Relaxed point defects in In7As6Te2Na (P-4m2)

Each is one defect in a periodic cell, named by the atoms that it adds and removes. Nearby atoms may have rearranged, and its site needn't be the most stable one. Unless it was free, the lattice is the bulk crystal's, which may come from another functional.

Te in place of one Na atom (As30In35Na4Te11, charge +3), relaxed in r2SCAN:
80
Lattice="8.7156 -4.3578 0 4.3578 8.7156 0 0 0 25.8782" pbc="T T T"
In 8.699 -0.011 -0.001
In 4.333 4.363 0.002
As 8.681 -2.193 1.5
As 4.329 2.175 1.483
As 8.711 2.176 1.484
As 4.356 6.545 1.502
As 8.699 6.533 1.511
In 6.52 2.177 2.941
In 6.513 -2.191 3.013
In 2.148 2.159 2.969
In 10.891 2.189 2.974
In 6.527 6.54 3.012
As 2.164 0.013 4.533
As 6.503 0.025 4.477
As 10.881 -0.006 4.451
As 6.545 4.327 4.481
As 10.879 4.338 4.534
In 8.703 0.072 5.901
In 4.344 4.272 5.903
In 4.356 0.039 5.997
In 8.692 4.313 6.003
In 13.059 4.354 6.017
As 8.666 -2.077 7.431
As 4.385 6.425 7.427
As 8.704 6.537 7.465
As 8.684 2.142 7.566
As 4.372 2.202 7.571
In 6.512 -2.011 8.926
In 10.948 2.036 8.897
In 2.105 2.303 8.9
In 6.538 6.368 8.926
In 6.532 2.174 9.133
Te 1.426 -0.021 10.543
Te 11.607 4.366 10.538
Te 5.823 -0.008 10.816
Te 2.197 4.348 10.847
Te 7.265 4.364 10.8
Na 8.333 -0.071 12.512
Na 4.782 4.405 12.52
Na 3.285 0.217 13.289
Na 9.788 4.149 13.292
Te 0.005 0.004 14.087
Te 8.697 6.535 14.962
Te 8.696 1.789 15.107
Te 4.331 2.586 15.121
Te 8.707 -1.765 15.233
Te 4.329 6.116 15.226
In 6.359 -2.096 16.897
In 6.52 2.179 16.882
In 6.673 6.447 16.893
In 10.762 2.098 16.991
In 2.262 2.258 17.005
As 2.15 -0.028 18.283
As 10.882 4.378 18.283
As 6.457 0.036 18.393
As 6.577 4.32 18.396
As 10.872 0.003 18.526
In 13.053 4.353 19.841
In 4.286 0.007 19.9
In 8.631 -0.006 19.944
In 8.748 4.347 19.903
In 4.4 4.363 19.942
As 8.68 -2.21 21.36
As 4.335 2.172 21.384
As 8.693 2.183 21.388
As 8.696 6.536 21.361
As 4.349 6.561 21.364
In 6.511 -2.187 22.887
In 2.148 2.18 22.883
In 6.512 2.176 22.903
In 10.879 2.171 22.885
In 6.522 6.538 22.886
As 2.162 0.001 24.369
As 6.522 -0.01 24.375
As 10.874 -0.004 24.373
As 6.509 4.361 24.376
As 10.869 4.351 24.37
In 4.34 -0.01 25.874
In 8.691 4.36 25.875
In 13.052 4.355 25.866

Te in place of one Na atom (As30In35Na4Te11, charge -1), relaxed in r2SCAN:
80
Lattice="8.7156 -4.3578 0 4.3578 8.7156 0 0 0 25.8782" pbc="T T T"
In 0.017 0.015 0.009
In 4.373 0.015 0.008
In 8.733 0.006 0.009
In 4.367 4.373 0.012
In 8.726 4.365 0.008
As 4.37 -2.17 1.51
As 8.73 -2.17 1.525
As 4.372 2.195 1.517
As 8.735 2.186 1.517
As 4.376 6.555 1.522
In 6.543 -2.183 3.026
In 2.197 2.19 3.034
In 6.555 2.191 3.023
In 10.913 2.196 3.033
In 6.557 6.555 3.033
As 2.19 0.015 4.542
As 6.52 0.002 4.507
As 2.197 4.373 4.529
As 6.562 4.37 4.525
As 10.888 4.365 4.552
In 8.699 0.014 5.994
In 4.385 4.355 6.035
In 0.001 0.002 6.052
In 4.368 0.005 6.064
In 8.71 4.382 6.085
As 8.81 -2.146 7.494
As 8.713 2.159 7.524
As 4.456 6.521 7.534
As 4.41 -2.148 7.591
As 4.455 2.191 7.551
In 10.954 2.093 8.944
In 6.678 -2.091 9.028
In 2.281 2.145 9.041
In 6.597 2.204 9.143
In 6.601 6.586 9.149
Te 10.519 4.329 10.541
Te 10.759 -0.021 10.725
Te 1.733 0.067 10.759
Te 6.365 0.002 10.861
Te 6.492 4.385 10.884
Na 4.166 4.667 12.839
Na 3.939 0.049 12.897
Te 11.929 3.427 12.876
Na 8.628 -0.275 12.989
Na 8.837 4.242 13.143
Te 4.368 2.272 15.013
Te 8.795 -2.489 15.105
Te 4.375 -2.123 15.088
Te 8.714 1.994 15.133
Te 4.381 6.4 15.296
In 6.613 -2.143 16.769
In 6.513 2.198 16.796
In 2.201 2.284 16.787
In 10.858 2.206 16.912
In 6.629 6.649 16.911
As 6.541 0.019 18.325
As 6.562 4.386 18.326
As 10.899 0.022 18.4
As 2.23 0.113 18.377
As 10.883 4.42 18.351
In 0.014 0.025 19.822
In 4.394 4.369 19.841
In 4.396 0.009 19.865
In 8.702 0.003 19.851
In 8.716 4.369 19.855
As 4.378 6.559 21.345
As 4.366 -2.169 21.373
As 8.717 -2.171 21.369
As 4.395 2.196 21.366
As 8.727 2.187 21.363
In 2.199 2.198 22.85
In 6.546 -2.174 22.876
In 6.56 2.197 22.878
In 10.915 2.19 22.853
In 6.543 6.559 22.868
As 2.193 0.023 24.376
As 6.552 0.011 24.383
As 2.194 4.372 24.373
As 6.547 4.378 24.384
As 10.909 4.361 24.382

Te in place of one In atom (As30In34Na5Te11, charge +1), relaxed in r2SCAN:
80
Lattice="8.7156 -4.3578 0 4.3578 8.7156 0 0 0 25.8782" pbc="T T T"
In 4.403 -0.002 0.028
In 8.667 4.363 0.031
As 4.356 -2.177 1.524
As 4.365 2.169 1.527
As 8.707 2.192 1.53
As 8.716 -2.049 1.6
As 4.354 6.408 1.602
In 6.496 -2.172 3.084
In 2.222 2.176 3.075
In 6.536 2.179 3.055
In 10.85 2.181 3.079
In 6.574 6.529 3.085
As 2.175 0 4.561
As 6.533 0.009 4.564
As 6.54 4.348 4.565
As 2.178 4.357 4.561
As 10.898 4.358 4.562
In 0 0.002 6.085
In 4.356 0.005 6.079
In 8.714 -0.006 6.078
In 4.358 4.363 6.078
In 8.717 4.353 6.08
As 4.358 -2.179 7.57
As 8.715 -2.179 7.577
As 4.356 2.182 7.573
As 8.718 2.174 7.572
As 4.359 6.538 7.575
In 6.532 -2.18 9.089
In 2.179 2.18 9.089
In 6.537 2.178 9.084
In 10.896 2.177 9.088
In 6.542 6.537 9.088
Te 2.181 0.001 10.816
Te 6.538 0 10.816
Te 2.179 4.358 10.82
Te 6.537 4.357 10.815
Te 10.893 4.356 10.816
Na 0 0 12.938
Na 4.359 0.002 12.939
Na 8.715 0.002 12.94
Na 4.359 4.357 12.939
Na 8.715 4.357 12.938
Te 4.359 -2.179 15.058
Te 8.714 -2.178 15.059
Te 4.357 2.179 15.062
Te 8.719 2.181 15.063
Te 4.361 6.536 15.059
In 6.536 -2.176 16.788
In 2.176 2.183 16.79
In 6.538 2.18 16.79
In 10.899 2.176 16.79
In 6.539 6.537 16.788
As 2.178 0.002 18.302
As 6.533 0.001 18.304
As 2.179 4.359 18.308
As 6.543 4.36 18.304
As 10.898 4.358 18.301
In 0.001 0.002 19.795
In 4.353 0.005 19.798
In 8.711 0.007 19.796
In 4.364 4.354 19.795
In 8.723 4.356 19.797
As 4.359 -2.177 21.31
As 8.711 -2.176 21.313
As 4.374 2.182 21.319
As 8.702 2.181 21.319
As 4.363 6.537 21.312
In 6.536 -2.132 22.804
In 10.896 2.132 22.789
In 2.178 2.236 22.787
In 6.537 2.182 22.835
In 6.539 6.499 22.803
As 2.312 0.014 24.257
As 10.762 4.354 24.262
As 6.545 0.009 24.355
As 10.894 0.004 24.361
As 6.528 4.356 24.354
Te 8.715 -4.356 25.875
In 8.715 0.06 25.851
In 4.358 4.302 25.85

As in place of one Na atom (As31In35Na4Te10, charge +2), relaxed in r2SCAN:
80
Lattice="8.7156 -4.3578 0 4.3578 8.7156 0 0 0 25.8782" pbc="T T T"
In 4.354 -0.006 0.008
In 8.718 -0.002 0.012
In 4.349 4.359 0.011
In 8.712 4.362 0.008
In 13.07 4.358 0.011
As 8.716 -2.182 1.535
As 4.356 2.176 1.526
As 8.712 2.182 1.527
As 4.353 6.539 1.534
As 8.713 6.536 1.536
In 6.538 -2.173 3.047
In 2.184 2.172 3.042
In 6.534 2.18 3.04
In 10.886 2.186 3.041
In 6.531 6.531 3.047
As 2.189 -0.004 4.575
As 6.55 0.007 4.578
As 10.894 0.001 4.563
As 6.523 4.352 4.579
As 10.883 4.362 4.574
In 8.714 -4.357 6.056
In 4.375 -0.002 6.077
In 8.733 0.013 6.081
In 4.339 4.346 6.081
In 8.699 4.361 6.077
As 4.359 -2.178 7.627
As 8.702 -2.19 7.606
As 4.343 2.168 7.618
As 8.73 2.191 7.618
As 4.369 6.548 7.607
In 6.547 -2.159 9.121
In 2.147 2.201 9.102
In 6.536 2.179 9.085
In 10.925 2.156 9.104
In 6.527 6.516 9.118
Te 6.288 0.015 10.834
Te 6.795 4.343 10.83
Te 2.183 4.357 10.861
Te 2.127 0.01 11.015
Te 10.953 4.345 11.025
Na 8.583 -0.036 12.745
Na 4.5 4.393 12.742
As 0.002 0 12.95
Na 4.323 0.141 13.151
Na 8.751 4.217 13.154
Te 8.713 -2.241 14.871
Te 4.342 6.598 14.866
Te 8.708 6.537 15.032
Te 8.682 1.925 15.07
Te 4.375 2.432 15.07
In 6.508 -2.208 16.79
In 2.204 2.166 16.782
In 6.529 2.177 16.838
In 10.853 2.189 16.782
In 6.549 6.564 16.787
As 2.158 0.008 18.287
As 6.54 -0.026 18.291
As 10.889 -0.001 18.27
As 10.904 4.347 18.288
As 6.521 4.382 18.288
In 4.357 -0.019 19.817
In 8.717 0.014 19.823
In 4.347 4.343 19.823
In 8.704 4.374 19.816
In 13.068 4.356 19.843
As 8.715 -2.171 21.324
As 4.358 2.164 21.319
As 8.707 2.192 21.319
As 4.35 6.526 21.325
As 8.711 6.535 21.333
In 6.537 -2.173 22.858
In 2.178 2.173 22.853
In 6.532 2.177 22.855
In 10.887 2.183 22.853
In 6.528 6.529 22.858
As 2.174 -0.004 24.365
As 6.538 0.001 24.372
As 10.891 -0.001 24.361
As 6.529 4.354 24.371
As 10.892 4.361 24.365

As in place of one Na atom (As31In35Na4Te10, charge +1, atomic moments summing to 0.5 μB), loosely relaxed in r2SCAN:
80
Lattice="8.7156 -4.3578 0 4.3578 8.7156 0 0 0 25.8782" pbc="T T T"
In 4.353 -0.005 0.013
In 8.713 -0.001 0.015
In 4.352 4.359 0.014
In 8.713 4.361 0.013
In 13.068 4.357 0.016
As 8.71 -2.181 1.522
As 4.354 2.177 1.514
As 8.715 2.181 1.515
As 4.359 6.538 1.523
As 8.713 6.536 1.524
In 6.534 -2.179 3.043
In 2.177 2.173 3.03
In 6.535 2.178 3.024
In 10.893 2.183 3.032
In 6.535 6.535 3.044
As 6.543 0.007 4.542
As 10.892 -0.001 4.532
As 6.528 4.349 4.542
As 2.184 0.002 4.551
As 10.886 4.355 4.55
In 8.724 0.015 6.05
In 4.345 4.34 6.049
In 4.372 0.005 6.058
In 8.699 4.353 6.058
In 13.072 4.357 6.053
As 4.356 -2.179 7.561
As 8.703 -2.168 7.552
As 4.354 2.176 7.582
As 8.716 2.181 7.581
As 4.368 6.523 7.55
In 6.536 -2.191 9.07
In 2.153 2.159 9.066
In 6.536 2.178 9.087
In 10.919 2.197 9.063
In 6.535 6.547 9.069
Te 6.324 -0.007 10.811
Te 2.179 4.358 10.795
Te 6.75 4.364 10.811
Te 2.025 -0.002 10.853
Te 11.046 4.357 10.852
Na 8.612 -0.112 12.732
Na 4.463 4.47 12.733
Na 4.148 0.105 12.983
Na 8.926 4.251 12.984
As 13.072 4.357 13.541
Te 8.703 1.985 15.029
Te 4.363 2.372 15.028
Te 8.712 6.535 15.009
Te 8.715 -2.19 15.071
Te 4.351 6.548 15.072
In 6.443 -2.184 16.843
In 2.27 2.174 16.841
In 6.533 2.179 16.786
In 10.795 2.184 16.843
In 6.623 6.541 16.844
As 2.185 0.003 18.326
As 6.528 0.01 18.308
As 10.891 -0.001 18.325
As 6.537 4.347 18.308
As 10.88 4.356 18.326
In 8.703 0.001 19.844
In 4.362 4.357 19.845
In 13.069 4.358 19.847
In 4.366 0 19.857
In 8.698 4.359 19.858
As 8.709 -2.179 21.34
As 4.357 2.181 21.346
As 8.707 2.176 21.346
As 4.356 6.537 21.34
As 8.711 6.537 21.351
In 6.534 -2.18 22.872
In 2.174 2.179 22.868
In 6.532 2.178 22.875
In 10.89 2.177 22.866
In 6.531 6.538 22.873
As 2.173 0.002 24.371
As 6.534 -0.002 24.374
As 10.89 0 24.369
As 6.532 4.359 24.374
As 10.892 4.356 24.369

Na in place of one Te atom (As30In35Na6Te9, charge +1), relaxed in r2SCAN:
80
Lattice="8.7156 -4.3578 0 4.3578 8.7156 0 0 0 25.8782" pbc="T T T"
In 8.728 -4.309 0.019
In 4.363 0.041 0.011
In 8.707 0.035 0.022
In 4.347 4.4 0.034
In 8.726 4.403 0.03
As 8.721 2.226 1.548
As 4.358 6.592 1.55
As 4.363 -2.125 1.552
As 8.723 -2.132 1.559
As 4.358 2.221 1.552
In 6.543 -2.106 3.063
In 2.185 2.258 3.073
In 6.54 2.262 3.057
In 10.896 2.26 3.062
In 6.54 6.62 3.06
As 2.187 0.081 4.603
As 6.551 0.085 4.586
As 10.899 0.092 4.604
As 6.529 4.445 4.594
As 10.902 4.438 4.601
In 8.725 -4.258 6.112
In 4.381 0.11 6.092
In 8.718 0.101 6.107
In 4.355 4.483 6.116
In 8.71 4.464 6.087
As 4.416 -2.073 7.624
As 8.73 -2.073 7.648
As 4.362 2.288 7.627
As 8.68 2.294 7.634
As 4.375 6.658 7.673
In 2.196 2.28 9.136
In 10.847 2.334 9.111
In 6.622 6.706 9.12
In 6.574 -2.071 9.17
In 6.51 2.322 9.16
Te 6.431 0.124 10.894
Te 2.278 4.485 10.896
Te 6.596 4.518 10.928
Te 2.118 0.149 10.974
Te 10.908 4.477 10.984
Na 4.384 6.72 11.682
Na 8.707 0.196 12.779
Na 4.312 -0.175 13.092
Na 8.721 4.233 13.132
Na 4.46 3.95 13.172
Na 8.522 -3.673 13.698
Te 4.444 6.602 14.957
Te 8.584 1.942 15.134
Te 4.811 -2.302 15.168
Te 3.915 1.963 15.238
In 10.893 2.134 16.799
In 6.742 6.549 16.759
In 7.156 -2.199 16.881
In 1.53 2.148 16.881
In 6.307 2.078 16.854
As 6.514 4.337 18.238
As 2.137 -0.037 18.327
As 10.86 -0.033 18.309
As 10.943 4.315 18.3
As 6.552 -0.062 18.373
In 4.335 -0.04 19.83
In 4.353 4.322 19.807
In 8.71 4.342 19.773
In 8.724 0.073 19.888
In 4.35 8.573 19.881
As 8.723 -2.206 21.297
As 4.365 2.155 21.33
As 8.702 6.5 21.332
As 8.714 2.231 21.385
As 4.349 6.447 21.407
In 6.554 -2.177 22.826
In 2.167 2.184 22.835
In 6.523 2.199 22.877
In 10.885 2.187 22.908
In 6.548 6.519 22.883
As 2.185 0.014 24.371
As 6.538 0.005 24.368
As 10.884 -0.003 24.391
As 6.535 4.365 24.417
As 10.905 4.389 24.391

Na in place of one Te atom (As30In35Na6Te9, charge +3), relaxed in r2SCAN:
80
Lattice="8.7156 -4.3578 0 4.3578 8.7156 0 0 0 25.8782" pbc="T T T"
In 0.003 0.002 0.073
In 4.351 0.001 0.073
In 8.701 -0.001 0.074
In 4.348 4.366 0.068
In 8.717 4.36 0.066
As 4.372 -2.178 1.572
As 8.717 -2.177 1.577
As 4.35 2.187 1.569
As 8.721 2.185 1.569
As 4.36 6.541 1.575
In 6.544 -2.184 3.081
In 2.18 2.211 3.077
In 6.536 2.189 3.053
In 10.898 2.191 3.073
In 6.55 6.553 3.06
As 2.19 0.021 4.573
As 6.559 0.011 4.573
As 10.896 0.027 4.61
As 6.554 4.369 4.564
As 10.918 4.356 4.609
In 4.378 0.02 6.035
In 0.037 0.022 6.089
In 8.71 0.019 6.096
In 8.72 4.331 6.062
In 4.386 4.414 6.052
As 4.369 -2.174 7.546
As 4.398 2.214 7.548
As 8.736 -2.16 7.624
As 8.684 2.191 7.648
As 4.444 6.56 7.633
In 6.507 -2.182 9.029
In 2.255 2.226 9.021
In 10.931 2.199 9.006
In 6.472 2.221 9.133
In 6.65 6.552 9.125
Te 6.515 -0.043 10.87
Te 2.249 0.091 10.87
Te 2.325 4.383 10.891
Te 10.841 4.369 10.896
Te 6.588 4.387 11.003
Na 8.74 1.807 11.668
Na 4.41 6.937 11.722
Na 8.751 -2.138 11.802
Na 4.383 -0.037 13.005
Na 4.38 4.258 13.281
Na 8.832 4.413 13.305
Te 8.658 1.739 14.948
Te 4.353 6.917 14.965
Te 4.406 -2.117 15.216
Te 4.227 2.07 15.196
In 10.86 2.141 16.646
In 6.558 2.141 16.782
In 6.438 6.507 16.809
In 6.176 -2.207 17.306
In 2.477 2.14 17.302
As 6.507 4.321 18.298
As 10.866 0.097 18.382
As 10.867 4.196 18.381
As 2.118 -0.124 18.468
As 6.543 0.068 18.456
In 8.649 4.309 19.901
In 4.369 4.358 19.902
In 4.334 -0.021 19.996
In 8.719 -0.003 19.98
In 13.011 4.322 19.986
As 8.696 -2.196 21.422
As 4.331 2.192 21.413
As 8.691 2.175 21.441
As 4.345 6.498 21.439
As 8.707 6.482 21.407
In 6.532 6.52 22.947
In 6.519 -2.188 22.951
In 2.162 2.17 22.952
In 6.508 2.176 22.952
In 10.878 2.166 22.956
As 2.177 -0.012 24.431
As 6.522 -0.004 24.434
As 10.877 -0.01 24.441
As 6.529 4.352 24.443
As 10.898 4.351 24.437

Na in place of one Te atom (As30In35Na6Te9, charge -1), relaxed in r2SCAN:
80
Lattice="8.7156 -4.3578 0 4.3578 8.7156 0 0 0 25.8782" pbc="T T T"
In 8.717 -0.061 0.003
In 4.356 8.649 0.001
As 4.354 2.108 1.547
As 8.715 2.116 1.548
As 8.71 -2.25 1.551
As 4.355 6.46 1.55
As 8.718 6.469 1.55
In 6.534 -2.273 3.069
In 2.177 2.083 3.057
In 6.535 2.083 3.056
In 10.892 2.084 3.062
In 6.535 6.434 3.057
As 2.171 -0.106 4.594
As 6.533 -0.094 4.61
As 2.171 4.256 4.606
As 6.539 4.252 4.607
As 10.885 4.254 4.612
In 4.346 -0.132 6.11
In 8.711 -0.117 6.13
In 4.354 4.232 6.107
In 8.71 4.227 6.138
In 4.354 8.599 6.115
As 4.3 2.044 7.641
As 4.391 6.405 7.645
As 8.7 -2.309 7.66
As 8.72 2.046 7.687
As 8.717 6.413 7.666
In 6.469 1.974 9.126
In 6.53 -2.357 9.192
In 2.139 2.011 9.201
In 10.956 2.005 9.161
In 6.557 6.39 9.2
Te 6.5 4.159 10.911
Te 6.536 -0.174 10.962
Te 2.095 -0.147 10.968
Te 2.157 4.2 10.974
Te 10.878 4.18 10.988
Na 8.691 1.882 11.812
Na 4.318 0.206 13.06
Na 4.371 4.691 13.093
Na 8.582 4.708 13.199
Na 8.676 -4.018 13.262
Na 8.814 -0.69 14.234
Te 8.811 2.17 14.991
Te 4.478 2.425 15.019
Te 4.338 -1.925 15.166
Te 4.364 6.84 15.173
In 1.835 1.964 16.278
In 6.988 -2.202 16.387
In 6.562 2.134 16.795
In 10.923 2.158 16.945
In 6.571 6.57 16.913
As 6.58 -0.102 18.218
As 2.153 4.174 18.156
As 10.892 4.456 18.241
As 2.178 0.09 18.295
As 6.559 4.327 18.316
In 4.399 0.01 19.729
In 8.741 0.009 19.737
In 4.293 4.307 19.727
In 13.057 4.342 19.772
In 8.761 4.374 19.798
As 4.369 -2.163 21.32
As 8.71 -2.183 21.314
As 4.365 2.158 21.322
As 8.73 2.163 21.317
As 4.351 6.496 21.292
In 6.546 -2.205 22.823
In 2.174 2.133 22.808
In 10.905 2.133 22.819
In 6.545 2.151 22.815
In 6.533 6.497 22.798
As 2.172 -0.05 24.365
As 6.539 -0.031 24.375
As 2.178 4.307 24.372
As 6.542 4.321 24.367
As 10.9 4.314 24.368
In 4.354 -0.065 25.87
In 4.359 4.292 25.871
In 8.722 4.299 25.873

Na in place of one Te atom (As30In35Na6Te9, charge +2, atomic moments summing to 0.5 μB), loosely relaxed in r2SCAN:
80
Lattice="8.7156 -4.3578 0 4.3578 8.7156 0 0 0 25.8782" pbc="T T T"
In 0.013 0.006 0.041
In 4.358 -0.002 0.029
In 8.705 -0.009 0.042
In 4.346 4.359 0.049
In 8.729 4.356 0.047
As 4.37 -2.177 1.558
As 8.718 -2.18 1.571
As 4.353 2.174 1.558
As 8.725 2.174 1.559
As 4.357 6.542 1.561
In 6.537 2.176 3.049
In 6.542 -2.191 3.076
In 2.182 2.196 3.073
In 10.898 2.181 3.072
In 6.546 6.544 3.052
As 2.182 0.008 4.585
As 6.551 0 4.585
As 10.894 0.013 4.618
As 10.908 4.347 4.616
As 6.543 4.36 4.571
In 0.026 0.004 6.109
In 4.368 0.006 6.061
In 8.707 0.004 6.111
In 8.708 4.326 6.077
In 4.379 4.397 6.078
As 8.724 -2.176 7.648
As 4.387 2.197 7.582
As 8.706 6.527 7.581
As 8.673 2.179 7.663
As 4.418 6.546 7.66
In 6.495 -2.201 9.067
In 2.237 2.204 9.064
In 10.905 2.181 9.054
In 6.474 2.194 9.171
In 6.619 6.531 9.167
Te 6.491 -0.063 10.909
Te 2.245 0.069 10.906
Te 2.301 4.367 10.923
Te 10.805 4.351 10.926
Te 6.558 4.363 11.031
Na 8.73 -2.169 11.921
Na 8.715 1.754 11.855
Na 4.386 6.963 11.862
Na 4.367 -0.002 13.14
Na 4.367 4.216 13.38
Na 8.771 4.481 13.397
Te 8.614 1.799 15.003
Te 4.432 6.891 15.008
Te 4.711 -2.079 15.31
Te 3.967 2.076 15.301
In 10.881 2.163 16.701
In 6.401 2.133 16.789
In 6.637 6.566 16.8
In 6.94 -2.192 17.087
In 1.727 2.172 17.076
As 6.528 4.347 18.252
As 2.116 -0.068 18.426
As 6.583 0.057 18.425
As 10.849 0.085 18.359
As 10.925 4.248 18.359
In 4.37 4.335 19.817
In 8.69 4.363 19.817
In 4.351 -0.005 19.874
In 8.734 0.105 19.955
In 4.327 8.599 19.957
As 8.706 -2.184 21.333
As 4.354 2.184 21.358
As 8.71 2.257 21.438
As 4.348 6.445 21.437
As 8.705 6.519 21.353
In 6.542 -2.18 22.868
In 2.156 2.171 22.868
In 6.51 2.195 22.912
In 10.887 2.173 22.944
In 6.549 6.511 22.909
As 2.181 -0.004 24.39
As 6.533 -0.005 24.393
As 10.881 -0.025 24.412
As 6.535 4.355 24.438
As 10.908 4.374 24.411

Na in place of one As atom (As29In35Na6Te10, charge +2), relaxed in r2SCAN:
80
Lattice="8.7156 -4.3578 0 4.3578 8.7156 0 0 0 25.8782" pbc="T T T"
In 8.763 0.037 0.001
As 4.399 -2.174 1.526
As 8.729 -2.179 1.481
As 4.402 2.167 1.505
As 4.409 6.565 1.508
As 8.798 2.212 1.573
In 2.191 2.136 2.941
In 6.583 -2.234 3.007
In 6.577 2.177 3.001
In 6.575 6.531 3.009
In 11.009 2.295 3.069
As 2.302 4.342 4.449
As 2.264 0.013 4.536
As 6.614 4.349 4.529
As 6.584 -0.054 4.556
As 11.059 4.46 4.726
In 8.842 0.43 5.74
In 4.438 4.334 6.008
In 4.415 0.083 6.064
In 8.763 4.387 6.063
In 0.276 0.183 6.258
As 4.031 6.556 7.422
As 8.43 6.558 7.534
As 4.282 2.219 7.584
As 8.602 2.212 7.624
Na 7.169 -1.966 7.985
In 1.812 1.865 8.594
In 6.101 6.406 8.893
In 6.399 2.122 9.122
In 10.735 2.098 9.167
In 4.792 -2.259 10.078
Te 2.386 -0.183 10.639
Te 6.742 -0.222 10.639
Te 2.186 4.045 10.554
Te 11.243 4.518 10.555
Te 6.837 4.421 10.795
Na 4.437 4.371 12.855
Na 8.925 -0.054 12.962
Na 0.357 0 12.987
Na 4.716 0.104 13.045
Na 9.485 4.272 13.171
Te 8.654 -2.206 15.039
Te 8.655 2.118 15.033
Te 4.296 2.258 15.036
Te 4.28 6.523 14.998
Te 8.668 6.542 14.98
In 6.476 6.528 16.74
In 6.462 -2.176 16.781
In 2.119 2.177 16.789
In 6.473 2.191 16.787
In 10.836 2.157 16.785
As 2.162 -0.017 18.272
As 6.512 0.004 18.287
As 10.876 -0.008 18.304
As 6.528 4.371 18.286
As 10.873 4.352 18.279
In 4.339 -0.004 19.801
In 8.694 0.002 19.807
In 4.353 4.358 19.802
In 8.711 4.363 19.807
In 13.061 4.355 19.789
As 4.367 -2.175 21.328
As 8.717 -2.184 21.319
As 4.363 2.179 21.32
As 8.71 2.181 21.323
As 4.362 6.539 21.32
In 6.551 -2.173 22.838
In 2.186 2.183 22.823
In 6.538 2.187 22.835
In 10.899 2.181 22.822
In 6.544 6.535 22.826
As 2.215 0.001 24.348
As 6.582 0.013 24.368
As 2.204 4.362 24.359
As 6.554 4.364 24.37
As 10.906 4.355 24.356
In 0.029 0.008 25.823
In 4.399 -0.01 25.847
In 4.377 4.365 25.866
In 8.735 4.361 25.869

Na in place of one As atom (As29In35Na6Te10, charge +4), relaxed in r2SCAN:
80
Lattice="8.7156 -4.3578 0 4.3578 8.7156 0 0 0 25.8782" pbc="T T T"
In 4.352 -0.004 0.032
Na 8.779 -2.146 1.301
As 4.361 2.177 1.506
As 8.716 6.535 1.508
As 8.7 2.224 1.552
As 4.379 6.49 1.555
In 10.899 2.175 3.012
In 6.517 2.194 3.057
In 6.566 6.51 3.059
In 6.216 -2.187 3.332
In 2.56 2.168 3.381
As 2.172 -0.063 4.608
As 6.546 0.043 4.593
As 10.879 0.056 4.594
As 10.907 4.294 4.59
As 6.536 4.353 4.564
In 8.708 -4.349 6.141
In 8.715 -0.015 6.14
In 8.692 4.333 6.111
In 4.379 4.378 6.114
In 4.364 -0.008 6.158
As 8.716 -2.182 7.607
As 4.356 2.192 7.587
As 8.716 2.169 7.599
As 4.361 6.541 7.601
As 8.724 6.512 7.59
In 6.537 -2.178 9.122
In 2.183 2.17 9.116
In 6.536 2.178 9.11
In 10.895 2.177 9.103
In 6.543 6.533 9.11
Te 2.179 -0.004 10.821
Te 6.537 0 10.821
Te 2.184 4.356 10.809
Te 6.534 4.356 10.819
Te 10.889 4.352 10.815
Na 8.712 -4.353 12.949
Na 8.72 -0.007 12.947
Na 4.358 4.371 12.949
Na 4.359 0.002 12.951
Na 8.712 4.351 12.951
Te 8.714 -2.18 15.091
Te 4.356 2.191 15.079
Te 8.714 2.169 15.083
Te 4.362 6.548 15.088
Te 8.717 6.531 15.08
In 6.531 -2.178 16.816
In 2.183 2.179 16.816
In 6.532 2.185 16.811
In 10.894 2.179 16.811
In 6.544 6.531 16.815
As 2.187 -0.003 18.312
As 6.528 0.005 18.312
As 2.181 4.362 18.316
As 6.537 4.357 18.32
As 10.89 4.355 18.316
In 4.358 -0.002 19.801
In 8.709 0.014 19.778
In 4.358 4.361 19.796
In 8.715 4.358 19.799
In 4.362 8.705 19.778
As 4.369 -2.181 21.315
As 8.713 -2.178 21.278
As 4.34 2.183 21.309
As 8.689 2.176 21.315
As 4.383 6.541 21.314
In 10.894 2.176 22.734
In 6.565 -2.19 22.757
In 2.147 2.186 22.754
In 6.503 2.208 22.785
In 6.562 6.507 22.794
As 2.238 0.019 24.315
As 6.461 -0.016 24.307
As 2.227 4.349 24.316
As 10.836 4.36 24.313
As 6.532 4.354 24.354
In 8.694 0.554 25.456
In 4.36 8.187 25.48
In 4.377 4.345 25.872
In 8.687 4.374 25.873
